Relaxed structures from a DFT study of B in place of Al at the 180° domain wall on (10-10) in wurtzite AlN

They can include metastable forms and reference structures, such as a clean host or a free molecule. Learned potentials proposed many of the starting structures, and made any amorphous part.

The defect with the wall at one place (Al107BN108), relaxed in r2SCAN+rVV10:
216
Lattice="10.0516 0 0 0 9.1249 0 0.0001 1.5206 23.7574" pbc="T T T"
N 2.678 2.197 0.921
Al 4.587 2.197 0.924
N 7.704 2.197 0.916
Al 9.614 2.198 0.918
N 2.677 5.239 0.916
Al 4.587 5.239 0.92
N 7.707 5.239 0.908
Al 9.617 5.239 0.905
N 2.678 8.28 0.92
Al 4.587 8.28 0.924
N 7.704 8.28 0.916
Al 9.614 8.279 0.918
N 0.182 0.676 1.767
Al 2.06 0.676 1.76
N 5.209 0.676 1.77
Al 7.087 0.676 1.758
N 0.182 3.72 1.764
Al 2.06 3.719 1.758
N 5.21 3.719 1.769
Al 7.088 3.719 1.755
N 0.182 6.757 1.764
Al 2.06 6.758 1.758
N 5.21 6.758 1.769
Al 7.088 6.758 1.755
N 2.685 0.676 3.526
Al 4.576 0.676 3.532
N 7.712 0.676 3.524
Al 9.602 0.676 3.531
N 2.685 3.718 3.525
Al 4.576 3.718 3.531
N 7.712 3.719 3.522
Al 9.602 3.719 3.528
N 2.685 6.759 3.525
Al 4.576 6.759 3.531
N 7.712 6.758 3.522
Al 9.602 6.758 3.528
N 0.172 2.198 4.403
Al 2.063 2.197 4.397
N 5.199 2.197 4.404
Al 7.089 2.197 4.395
N 0.173 5.239 4.406
Al 2.063 5.239 4.399
N 5.198 5.239 4.405
Al 7.089 5.239 4.397
N 0.172 8.279 4.405
Al 2.063 8.279 4.398
N 5.198 8.279 4.405
Al 7.089 8.279 4.396
N 2.695 2.197 6.16
Al 4.573 2.197 6.17
N 7.721 2.197 6.158
Al 9.599 2.197 6.17
N 2.694 5.239 6.162
Al 4.573 5.239 6.171
N 7.721 5.239 6.159
Al 9.599 5.239 6.173
N 2.694 8.279 6.162
Al 4.573 8.279 6.171
N 7.721 8.279 6.159
Al 9.599 8.279 6.173
N 0.163 0.676 7.014
Al 2.074 0.676 7.008
N 5.191 0.676 7.01
Al 7.101 0.676 7.005
N 0.163 3.717 7.015
Al 2.074 3.718 7.008
N 5.191 3.718 7.011
Al 7.101 3.718 7.006
N 0.161 6.759 7.021
Al 2.072 6.759 7.011
N 5.192 6.759 7.013
Al 7.102 6.759 7.009
Al 0.262 0.677 8.869
N 2.171 0.676 8.859
Al 5.287 0.676 8.862
N 7.198 0.676 8.858
Al 0.262 3.716 8.869
N 2.171 3.717 8.86
Al 5.287 3.717 8.862
N 7.197 3.717 8.858
Al 0.26 6.759 8.877
N 2.17 6.759 8.863
Al 5.287 6.759 8.865
N 7.199 6.759 8.863
Al 2.787 2.197 9.701
N 4.666 2.197 9.709
Al 7.814 2.197 9.701
N 9.693 2.197 9.722
Al 2.786 5.237 9.703
N 4.666 5.237 9.711
Al 7.814 5.236 9.704
N 9.693 5.233 9.725
Al 2.786 8.281 9.702
N 4.666 8.281 9.711
Al 7.814 8.282 9.704
N 9.693 8.285 9.725
Al 0.276 2.197 11.486
N 2.163 2.197 11.465
Al 5.3 2.197 11.468
N 7.187 2.197 11.464
Al 0.272 5.228 11.491
N 2.161 5.235 11.467
Al 5.301 5.236 11.471
N 7.191 5.234 11.47
Al 0.272 8.291 11.491
N 2.161 8.284 11.467
Al 5.301 8.282 11.471
N 7.191 8.284 11.47
Al 2.782 3.716 12.346
N 4.676 3.716 12.345
Al 2.781 6.759 12.338
N 4.674 6.759 12.338
Al 7.809 6.759 12.342
N 9.7 6.759 12.346
Al 2.782 9.803 12.346
N 4.676 9.803 12.345
Al 7.807 3.711 12.351
N 9.701 3.701 12.386
Al 7.807 9.807 12.351
N 9.701 9.817 12.386
N 2.156 3.721 14.1
Al 5.29 3.706 14.106
N 7.193 3.7 14.11
Al 0.271 6.759 14.102
N 2.163 6.759 14.095
Al 5.295 6.759 14.095
N 7.184 6.759 14.098
N 2.156 9.797 14.1
Al 5.29 9.813 14.106
N 7.193 9.818 14.11
Al 0.273 3.701 14.157
Al 0.273 9.817 14.157
Al 2.72 2.197 14.996
N 4.625 2.197 14.983
Al 7.841 2.197 15.013
Al 2.786 5.239 14.971
N 4.677 5.237 14.97
Al 7.805 5.236 14.972
N 9.69 5.241 14.971
Al 2.786 8.279 14.971
N 4.677 8.281 14.97
Al 7.805 8.282 14.972
N 9.69 8.277 14.971
N 9.766 2.197 15.175
B 0.266 2.197 16.719
N 1.948 2.197 16.724
Al 5.273 2.197 16.724
N 7.147 2.197 16.724
Al 0.269 5.199 16.712
N 2.153 5.241 16.721
Al 5.29 5.226 16.729
N 7.195 5.223 16.734
Al 0.269 8.319 16.712
N 2.153 8.277 16.721
Al 5.29 8.292 16.729
N 7.195 8.295 16.734
N 9.766 3.548 17.495
N 9.766 9.97 17.495
Al 2.716 3.697 17.585
N 4.623 3.707 17.59
Al 7.842 3.683 17.576
Al 2.782 6.759 17.594
N 4.676 6.759 17.594
Al 7.806 6.759 17.595
N 9.7 6.759 17.581
Al 2.716 9.822 17.585
N 4.623 9.812 17.59
Al 7.842 9.836 17.576
Al 0.27 3.677 19.306
Al 5.286 3.714 19.338
N 7.191 3.713 19.329
Al 0.271 6.759 19.335
Al 0.27 9.841 19.306
Al 5.286 9.804 19.338
N 7.191 9.805 19.329
N 2.154 3.712 19.355
N 2.162 6.759 19.35
Al 5.293 6.759 19.352
N 7.184 6.759 19.35
N 2.154 9.806 19.355
Al 2.788 2.197 20.225
N 4.677 2.197 20.227
Al 7.806 2.197 20.218
N 9.69 2.197 20.226
Al 2.784 5.234 20.216
N 4.674 5.234 20.222
Al 7.809 5.232 20.207
N 9.7 5.218 20.18
Al 2.784 8.284 20.216
N 4.674 8.284 20.222
Al 7.809 8.286 20.207
N 9.7 8.301 20.18
Al 0.273 2.197 21.984
N 2.151 2.197 21.983
Al 5.298 2.197 21.991
N 7.175 2.197 21.977
Al 0.27 5.231 21.961
N 2.148 5.237 21.975
Al 5.299 5.236 21.986
N 7.178 5.235 21.97
Al 0.27 8.288 21.961
N 2.148 8.281 21.975
Al 5.299 8.282 21.986
N 7.178 8.283 21.97
Al 2.771 3.719 22.826
N 4.681 3.718 22.83
Al 7.798 3.717 22.822
N 9.707 3.719 22.822
Al 2.769 6.759 22.821
N 4.682 6.759 22.825
Al 7.797 6.759 22.813
N 9.706 6.759 22.8
Al 2.771 9.799 22.826
N 4.681 9.8 22.83
Al 7.798 9.801 22.822
N 9.707 9.799 22.822

The defect with the wall at one place (Al107BN108), relaxed in r2SCAN+rVV10:
216
Lattice="10.0516 0 0 0 9.1249 0 0.0001 1.5206 23.7574" pbc="T T T"
N 2.681 2.196 0.937
Al 4.592 2.196 0.94
N 7.71 2.196 0.938
N 2.682 5.238 0.933
Al 4.593 5.238 0.936
N 7.709 5.238 0.934
Al 9.618 5.239 0.943
N 2.682 8.279 0.933
Al 4.593 8.279 0.937
N 7.709 8.279 0.934
Al 9.618 8.278 0.944
Al 9.619 2.196 0.952
N 0.187 0.67 1.8
Al 2.066 0.673 1.779
N 5.214 0.675 1.785
Al 7.093 0.674 1.777
N 0.187 3.722 1.799
Al 2.066 3.719 1.778
N 5.214 3.718 1.785
Al 7.093 3.718 1.777
N 0.187 6.759 1.797
Al 2.066 6.759 1.776
N 5.214 6.759 1.783
Al 7.093 6.759 1.775
N 2.689 0.671 3.544
Al 4.579 0.673 3.546
N 7.719 0.672 3.541
N 2.689 3.721 3.544
Al 4.579 3.719 3.545
N 7.719 3.721 3.541
N 2.692 6.759 3.538
Al 4.58 6.759 3.543
N 7.717 6.759 3.54
Al 9.608 0.665 3.565
Al 9.608 3.728 3.565
Al 9.604 6.759 3.56
N 0.18 2.196 4.42
Al 2.071 2.196 4.417
N 5.206 2.196 4.413
Al 7.099 2.196 4.412
Al 2.073 5.244 4.426
N 5.204 5.24 4.419
Al 7.098 5.24 4.42
Al 2.073 8.273 4.426
N 5.204 8.277 4.419
Al 7.098 8.277 4.42
N 0.179 5.254 4.46
N 0.179 8.263 4.46
N 2.696 2.196 6.173
Al 4.585 2.196 6.17
N 7.717 2.196 6.17
Al 9.609 2.196 6.176
Al 4.59 5.25 6.18
N 7.724 5.234 6.174
N 2.687 5.255 6.185
Al 9.607 5.254 6.232
N 2.687 8.262 6.185
Al 4.59 8.268 6.18
N 7.724 8.283 6.174
Al 9.607 8.263 6.232
N 0.19 0.678 7.045
Al 2.075 0.673 7.047
N 5.203 0.674 7.045
Al 7.094 0.676 7.045
N 0.19 3.714 7.045
Al 2.075 3.719 7.047
N 5.203 3.718 7.045
Al 7.094 3.716 7.045
Al 2.039 6.759 7.088
N 5.255 6.759 7.058
Al 7.161 6.759 7.07
N 0.114 6.759 7.25
Al 9.611 0.636 8.787
N 2.685 0.66 8.808
Al 4.59 0.663 8.803
N 7.727 0.678 8.795
N 2.685 3.732 8.808
Al 4.59 3.729 8.803
N 7.727 3.714 8.795
Al 9.611 3.756 8.787
N 2.733 6.759 8.799
Al 4.607 6.759 8.799
N 7.932 6.759 8.798
B 9.615 6.758 8.793
N 0.114 5.407 9.569
N 0.114 8.11 9.569
N 0.18 2.196 9.655
Al 2.074 2.196 9.67
N 5.204 2.196 9.668
Al 7.098 2.196 9.668
N 5.257 5.249 9.665
Al 2.038 5.273 9.651
Al 7.164 5.259 9.659
Al 2.038 8.244 9.651
N 5.257 8.269 9.665
Al 7.164 8.259 9.659
N 2.696 2.196 11.425
Al 4.587 2.196 11.427
N 7.718 2.196 11.425
Al 9.609 2.196 11.41
N 2.689 5.242 11.404
Al 4.594 5.241 11.412
N 7.726 5.244 11.429
Al 9.61 5.278 11.381
Al 9.61 8.239 11.381
N 2.69 8.275 11.404
Al 4.594 8.276 11.412
N 7.726 8.274 11.429
N 0.18 3.738 12.255
Al 2.071 3.723 12.282
N 5.206 3.721 12.297
Al 7.096 3.721 12.291
N 0.19 6.759 12.301
Al 2.074 6.759 12.292
N 5.203 6.759 12.302
Al 7.092 6.759 12.299
N 0.18 9.78 12.255
Al 2.071 9.794 12.282
N 5.206 9.796 12.297
Al 7.096 9.796 12.291
N 2.702 3.72 14.044
N 7.731 3.718 14.049
Al 9.61 3.725 14.036
N 2.702 9.797 14.044
N 7.731 9.799 14.05
Al 9.61 9.792 14.036
Al 4.581 3.719 14.06
N 2.705 6.759 14.052
Al 4.582 6.759 14.065
N 7.729 6.759 14.057
Al 9.607 6.759 14.059
Al 4.581 9.798 14.06
N 0.174 2.196 14.875
Al 2.083 2.196 14.887
N 5.198 2.196 14.899
Al 7.111 2.196 14.895
N 0.173 5.236 14.896
Al 2.082 5.238 14.896
N 5.199 5.237 14.904
Al 7.109 5.236 14.901
N 0.173 8.281 14.897
Al 2.082 8.279 14.896
N 5.199 8.28 14.905
Al 7.109 8.281 14.901
Al 0.263 2.196 16.737
N 2.173 2.196 16.74
N 7.203 2.196 16.748
Al 0.266 5.237 16.75
N 2.176 5.238 16.748
N 2.176 8.279 16.748
Al 5.293 2.196 16.752
Al 5.293 5.237 16.756
N 7.202 5.237 16.753
Al 0.266 8.28 16.75
Al 5.293 8.28 16.756
N 7.202 8.28 16.753
Al 2.792 3.715 17.587
N 4.67 3.716 17.601
Al 7.82 3.716 17.59
N 9.698 3.714 17.596
Al 2.793 6.758 17.59
N 4.671 6.758 17.602
Al 7.82 6.758 17.592
N 9.698 6.758 17.599
Al 2.792 9.802 17.587
N 4.67 9.802 17.601
Al 7.82 9.801 17.59
N 9.698 9.803 17.596
Al 0.278 3.716 19.36
N 2.168 3.716 19.354
Al 5.304 3.716 19.363
N 7.194 3.716 19.357
Al 0.278 6.758 19.363
N 2.168 6.758 19.356
Al 5.304 6.758 19.364
N 7.194 6.758 19.358
Al 0.278 9.802 19.36
N 2.168 9.801 19.354
Al 5.303 9.801 19.363
N 7.194 9.801 19.357
Al 2.791 2.196 20.229
N 4.681 2.196 20.237
Al 7.817 2.196 20.231
N 9.707 2.196 20.238
Al 2.791 5.237 20.228
N 4.681 5.237 20.237
Al 7.817 5.237 20.23
N 9.707 5.236 20.236
Al 2.791 8.28 20.227
N 4.681 8.28 20.236
Al 7.817 8.28 20.229
N 9.707 8.28 20.235
Al 0.281 2.197 22.005
N 2.158 2.196 21.991
Al 5.307 2.197 22.003
N 7.186 2.197 21.994
Al 0.281 5.237 22.005
N 2.159 5.237 21.991
Al 5.307 5.237 22.003
N 7.186 5.237 21.994
Al 0.281 8.28 22.002
N 2.159 8.28 21.99
Al 5.307 8.28 22.002
N 7.185 8.28 21.992
Al 2.778 3.717 22.841
N 4.688 3.717 22.845
Al 7.808 3.717 22.843
Al 2.779 6.758 22.837
N 4.689 6.758 22.842
Al 7.806 6.759 22.84
N 9.717 6.759 22.846
Al 2.779 9.8 22.838
N 4.689 9.8 22.843
Al 7.806 9.8 22.84
N 9.717 9.8 22.847
N 9.719 3.717 22.853

The defect with the wall at one place (Al107BN108), relaxed in r2SCAN+rVV10:
216
Lattice="10.0516 0 0 0 9.1249 0 0.0001 1.5206 23.7574" pbc="T T T"
N 2.673 2.198 0.928
Al 4.583 2.198 0.932
N 7.699 2.198 0.926
Al 9.609 2.198 0.934
N 2.673 5.238 0.927
Al 4.583 5.238 0.932
N 7.699 5.238 0.926
Al 9.609 5.238 0.933
N 2.673 8.281 0.926
Al 4.583 8.281 0.931
N 7.699 8.281 0.925
Al 9.609 8.281 0.931
N 0.177 0.676 1.782
Al 2.056 0.676 1.768
N 5.204 0.676 1.778
Al 7.082 0.676 1.766
N 0.177 3.718 1.787
Al 2.055 3.718 1.77
N 5.204 3.718 1.781
Al 7.083 3.718 1.77
N 0.177 6.76 1.781
Al 2.056 6.76 1.768
N 5.204 6.76 1.778
Al 7.082 6.759 1.766
N 2.68 0.676 3.534
Al 4.57 0.676 3.54
N 7.706 0.676 3.532
Al 9.596 0.675 3.545
N 2.679 3.718 3.537
Al 4.571 3.718 3.543
N 7.707 3.718 3.537
N 2.68 6.76 3.534
Al 4.57 6.76 3.54
N 7.706 6.76 3.532
Al 9.596 6.761 3.545
Al 9.598 3.718 3.553
N 0.167 2.192 4.426
Al 2.057 2.195 4.409
N 5.193 2.196 4.414
Al 7.084 2.196 4.408
N 0.167 5.244 4.425
Al 2.057 5.241 4.409
N 5.193 5.24 4.414
Al 7.084 5.24 4.407
N 0.168 8.28 4.422
Al 2.059 8.28 4.409
N 5.191 8.28 4.414
Al 7.081 8.28 4.404
N 2.687 2.191 6.171
Al 4.567 2.193 6.181
N 7.717 2.195 6.17
Al 9.594 2.189 6.197
N 2.687 5.245 6.171
Al 4.567 5.243 6.181
N 7.717 5.241 6.17
Al 9.594 5.247 6.197
N 2.686 8.28 6.173
Al 4.566 8.28 6.181
N 7.715 8.28 6.161
Al 9.59 8.28 6.188
Al 2.058 0.674 7.023
N 5.191 0.674 7.021
Al 7.1 0.672 7.016
N 0.162 3.718 7.019
Al 2.071 3.718 7.01
N 5.185 3.718 7.012
Al 7.095 3.718 7.008
Al 2.059 6.762 7.023
N 5.191 6.762 7.021
Al 7.1 6.764 7.015
N 0.145 0.663 7.059
N 0.145 6.773 7.059
Al 0.27 0.657 8.926
N 2.168 0.68 8.868
Al 5.283 0.664 8.872
N 7.208 0.657 8.867
Al 0.264 3.718 8.869
N 2.175 3.718 8.859
Al 5.286 3.718 8.863
N 7.193 3.718 8.859
Al 0.27 6.778 8.926
N 2.168 6.756 8.868
Al 5.283 6.772 8.872
N 7.208 6.779 8.867
Al 2.794 2.199 9.697
N 4.672 2.195 9.705
Al 7.813 2.194 9.693
N 9.685 2.199 9.705
Al 2.794 5.237 9.697
N 4.671 5.241 9.705
Al 7.813 5.242 9.693
N 9.685 5.237 9.705
Al 2.73 8.28 9.726
N 4.621 8.28 9.719
Al 7.85 8.28 9.737
N 9.761 8.28 9.913
Al 0.276 2.158 11.449
Al 0.276 5.278 11.449
N 2.157 2.2 11.453
Al 5.298 2.185 11.466
N 7.2 2.181 11.463
N 2.157 5.236 11.453
Al 5.298 5.251 11.466
N 7.2 5.255 11.463
B 0.274 8.28 11.462
N 1.95 8.28 11.459
Al 5.282 8.28 11.462
N 7.153 8.28 11.455
N 9.771 6.929 12.228
N 9.771 9.632 12.228
Al 2.783 3.718 12.325
N 4.68 3.718 12.325
Al 7.808 3.718 12.324
N 9.704 3.718 12.312
Al 2.718 6.78 12.317
N 4.628 6.771 12.322
Al 7.844 6.795 12.306
Al 2.718 9.781 12.317
N 4.628 9.79 12.322
Al 7.844 9.766 12.306
Al 0.276 6.8 14.039
Al 0.276 9.761 14.039
Al 0.277 3.718 14.066
N 2.165 3.718 14.082
Al 5.298 3.718 14.083
N 7.187 3.718 14.081
N 2.158 6.765 14.087
Al 5.292 6.763 14.069
N 7.195 6.764 14.061
N 2.158 9.796 14.087
Al 5.292 9.798 14.069
N 7.195 9.797 14.061
Al 7.809 2.192 14.945
N 9.703 2.177 14.914
Al 7.809 5.244 14.944
N 9.703 5.259 14.914
Al 2.784 2.193 14.953
N 4.677 2.193 14.954
Al 2.784 5.243 14.953
N 4.677 5.243 14.954
Al 2.788 8.28 14.961
N 4.68 8.28 14.959
Al 7.806 8.28 14.955
N 9.693 8.28 14.959
Al 0.269 2.189 16.688
N 2.16 2.196 16.709
Al 5.298 2.195 16.711
N 7.191 2.194 16.705
Al 0.269 5.247 16.688
N 2.16 5.24 16.709
Al 5.298 5.24 16.711
N 7.191 5.241 16.705
Al 0.271 8.28 16.709
N 2.163 8.28 16.716
Al 5.296 8.28 16.716
N 7.186 8.28 16.712
Al 2.781 3.718 17.586
N 4.675 3.718 17.589
Al 7.81 3.718 17.581
N 9.702 3.718 17.566
Al 2.783 6.758 17.592
N 4.675 6.759 17.593
Al 7.81 6.76 17.589
N 9.701 6.758 17.586
Al 2.783 9.802 17.592
N 4.675 9.802 17.593
Al 7.81 9.801 17.589
N 9.701 9.803 17.586
Al 0.267 3.718 19.335
N 2.16 3.718 19.345
Al 5.294 3.718 19.348
N 7.188 3.718 19.342
Al 0.268 6.758 19.347
N 7.187 6.759 19.348
Al 0.268 9.802 19.347
N 7.187 9.801 19.348
N 2.16 6.759 19.35
Al 5.293 6.759 19.352
N 2.161 9.802 19.35
Al 5.293 9.801 19.352
Al 2.784 2.198 20.223
N 4.674 2.198 20.229
Al 7.811 2.198 20.221
N 9.7 2.2 20.223
Al 2.784 5.237 20.223
N 4.674 5.238 20.229
Al 7.811 5.238 20.221
N 9.7 5.236 20.223
Al 2.784 8.28 20.224
N 4.674 8.28 20.23
Al 7.811 8.28 20.223
N 9.7 8.28 20.226
Al 0.271 2.199 21.991
N 2.15 2.198 21.983
Al 5.297 2.198 21.994
N 7.176 2.198 21.982
Al 0.271 5.237 21.991
N 2.15 5.238 21.983
Al 5.297 5.238 21.994
N 7.176 5.238 21.982
Al 0.271 8.28 21.993
N 2.15 8.28 21.984
Al 5.297 8.28 21.995
N 7.176 8.28 21.984
Al 2.77 3.718 22.832
N 4.68 3.718 22.837
Al 7.797 3.718 22.831
N 9.707 3.718 22.837
Al 2.77 6.759 22.832
N 4.68 6.759 22.837
Al 7.797 6.759 22.831
N 9.707 6.758 22.836
Al 2.77 9.801 22.831
N 4.68 9.801 22.836
Al 7.797 9.802 22.83
N 9.707 9.802 22.835

The defect with the wall at one place (Al107BN108), relaxed in r2SCAN+rVV10:
216
Lattice="10.0516 0 0 0 9.1249 0 0.0001 1.5206 23.7574" pbc="T T T"
N 2.672 2.198 0.929
Al 4.582 2.197 0.932
N 7.698 2.198 0.926
Al 9.608 2.198 0.935
N 2.672 5.238 0.929
Al 4.582 5.238 0.932
N 7.699 5.238 0.926
Al 9.609 5.237 0.935
N 2.672 8.28 0.927
Al 4.582 8.28 0.931
N 7.698 8.28 0.924
Al 9.608 8.281 0.932
N 0.176 0.676 1.784
Al 2.054 0.676 1.771
N 5.202 0.676 1.779
Al 7.081 0.676 1.767
N 0.175 3.718 1.79
Al 2.054 3.718 1.774
N 5.202 3.718 1.781
Al 7.082 3.718 1.77
N 0.176 6.76 1.784
Al 2.055 6.76 1.77
N 5.202 6.759 1.779
Al 7.081 6.76 1.767
N 2.677 0.676 3.536
Al 4.566 0.676 3.539
N 7.703 0.676 3.533
Al 9.592 0.675 3.546
N 2.675 3.718 3.542
Al 4.566 3.718 3.541
N 7.705 3.718 3.536
N 2.677 6.76 3.536
Al 4.566 6.76 3.539
N 7.703 6.76 3.532
Al 9.592 6.761 3.546
Al 9.594 3.718 3.556
N 0.163 2.191 4.43
Al 2.056 2.194 4.418
N 5.19 2.196 4.414
Al 7.084 2.196 4.412
N 0.163 5.245 4.43
Al 2.056 5.242 4.418
N 5.19 5.239 4.413
Al 7.084 5.24 4.412
N 0.162 8.28 4.428
Al 2.056 8.28 4.417
N 5.189 8.28 4.413
Al 7.082 8.28 4.41
N 2.672 2.19 6.181
Al 4.567 2.196 6.173
N 7.704 2.194 6.172
Al 9.597 2.185 6.197
N 2.672 5.245 6.181
Al 4.567 5.24 6.173
N 7.704 5.242 6.172
Al 9.597 5.251 6.197
N 2.675 8.28 6.176
Al 4.567 8.28 6.173
N 7.698 8.28 6.17
Al 9.589 8.28 6.191
Al 7.075 0.675 7.044
Al 2.051 3.718 7.045
N 5.189 3.718 7.045
Al 7.078 3.718 7.038
Al 7.075 6.76 7.044
N 0.158 0.657 7.098
Al 2.048 0.668 7.061
N 5.184 0.676 7.05
N 0.164 3.718 7.052
N 0.158 6.778 7.098
Al 2.048 6.767 7.061
N 5.184 6.76 7.05
N 2.669 0.658 8.827
Al 4.551 0.673 8.813
N 7.712 0.672 8.8
N 2.693 3.718 8.801
Al 4.57 3.718 8.811
N 7.712 3.718 8.797
Al 9.589 3.718 8.813
N 2.669 6.777 8.827
Al 4.551 6.763 8.813
N 7.712 6.764 8.8
Al 9.586 0.654 8.881
Al 9.586 6.781 8.881
N 0.159 2.201 9.646
Al 2.065 2.2 9.645
N 5.186 2.194 9.646
Al 7.094 2.194 9.637
N 0.159 5.235 9.646
Al 2.065 5.235 9.645
N 5.186 5.242 9.646
Al 7.094 5.241 9.637
N 5.171 8.28 9.64
Al 7.079 8.28 9.636
Al 2.007 8.28 9.702
N 0.109 8.28 9.863
Al 0.263 2.155 11.484
N 2.166 2.199 11.491
Al 5.287 2.184 11.494
N 7.214 2.179 11.488
N 2.166 5.237 11.491
Al 0.263 5.28 11.484
Al 5.287 5.252 11.494
N 7.214 5.256 11.488
B 0.318 8.281 11.486
Al 5.278 8.28 11.487
N 7.157 8.28 11.474
N 1.977 8.28 11.55
N 9.774 6.937 12.22
N 9.774 9.623 12.22
Al 2.793 3.718 12.321
N 4.675 3.718 12.327
Al 7.817 3.718 12.314
N 9.697 3.718 12.315
Al 2.741 6.77 12.327
N 4.626 6.771 12.321
Al 7.863 6.803 12.282
Al 2.741 9.79 12.327
N 4.626 9.789 12.321
Al 7.864 9.758 12.282
Al 0.286 6.801 14.039
N 7.208 6.765 14.049
Al 0.286 9.759 14.039
N 7.208 9.796 14.05
Al 0.287 3.718 14.069
N 2.173 3.718 14.084
Al 5.308 3.718 14.086
N 7.194 3.718 14.076
N 2.166 6.762 14.096
Al 5.309 6.763 14.07
N 2.166 9.798 14.095
Al 5.309 9.797 14.07
Al 7.815 2.19 14.936
N 9.711 2.176 14.91
Al 7.815 5.245 14.936
N 9.711 5.26 14.91
Al 7.814 8.28 14.947
Al 2.791 2.195 14.956
N 4.686 2.192 14.952
Al 2.791 5.241 14.956
N 4.686 5.244 14.951
Al 2.796 8.28 14.963
N 4.69 8.28 14.955
N 9.702 8.28 14.957
Al 0.276 2.188 16.686
N 2.167 2.196 16.712
Al 5.305 2.195 16.71
N 7.198 2.194 16.7
Al 0.276 5.247 16.686
N 2.167 5.239 16.712
Al 5.305 5.241 16.71
N 7.198 5.242 16.7
Al 0.279 8.28 16.708
N 2.17 8.28 16.718
Al 5.304 8.28 16.714
N 7.194 8.28 16.707
Al 2.787 3.718 17.588
N 4.681 3.718 17.587
Al 7.816 3.718 17.577
N 9.708 3.718 17.564
Al 2.789 6.758 17.593
N 4.681 6.759 17.592
Al 7.816 6.76 17.585
N 9.707 6.758 17.584
Al 2.789 9.802 17.593
N 4.681 9.802 17.592
Al 7.816 9.8 17.586
N 9.707 9.802 17.584
Al 0.271 3.718 19.334
N 2.164 3.718 19.346
Al 5.298 3.718 19.347
N 7.193 3.718 19.339
Al 0.272 6.758 19.346
N 7.191 6.759 19.345
Al 0.272 9.802 19.346
N 7.191 9.801 19.345
N 2.165 6.759 19.351
Al 5.298 6.759 19.351
N 2.165 9.801 19.351
Al 5.298 9.801 19.351
Al 2.788 2.198 20.223
N 4.678 2.198 20.228
Al 7.814 2.198 20.219
N 9.703 2.2 20.223
Al 2.788 5.237 20.223
N 4.678 5.237 20.229
Al 7.814 5.237 20.219
N 9.703 5.236 20.223
Al 2.788 8.28 20.225
N 4.677 8.28 20.23
Al 7.814 8.28 20.221
N 9.703 8.28 20.226
Al 0.273 2.198 21.991
N 2.151 2.198 21.984
Al 5.299 2.197 21.994
N 7.178 2.198 21.98
Al 0.273 5.237 21.991
N 2.151 5.238 21.984
Al 5.299 5.238 21.994
N 7.178 5.238 21.98
Al 0.273 8.28 21.993
N 2.151 8.28 21.985
Al 5.299 8.28 21.995
N 7.178 8.28 21.982
Al 2.77 3.718 22.833
N 4.681 3.718 22.838
Al 7.798 3.718 22.831
N 9.708 3.718 22.838
Al 2.77 6.758 22.833
N 4.681 6.759 22.837
Al 7.798 6.758 22.831
N 9.708 6.758 22.837
Al 2.771 9.801 22.832
N 4.681 9.801 22.836
Al 7.798 9.801 22.829
N 9.708 9.802 22.836
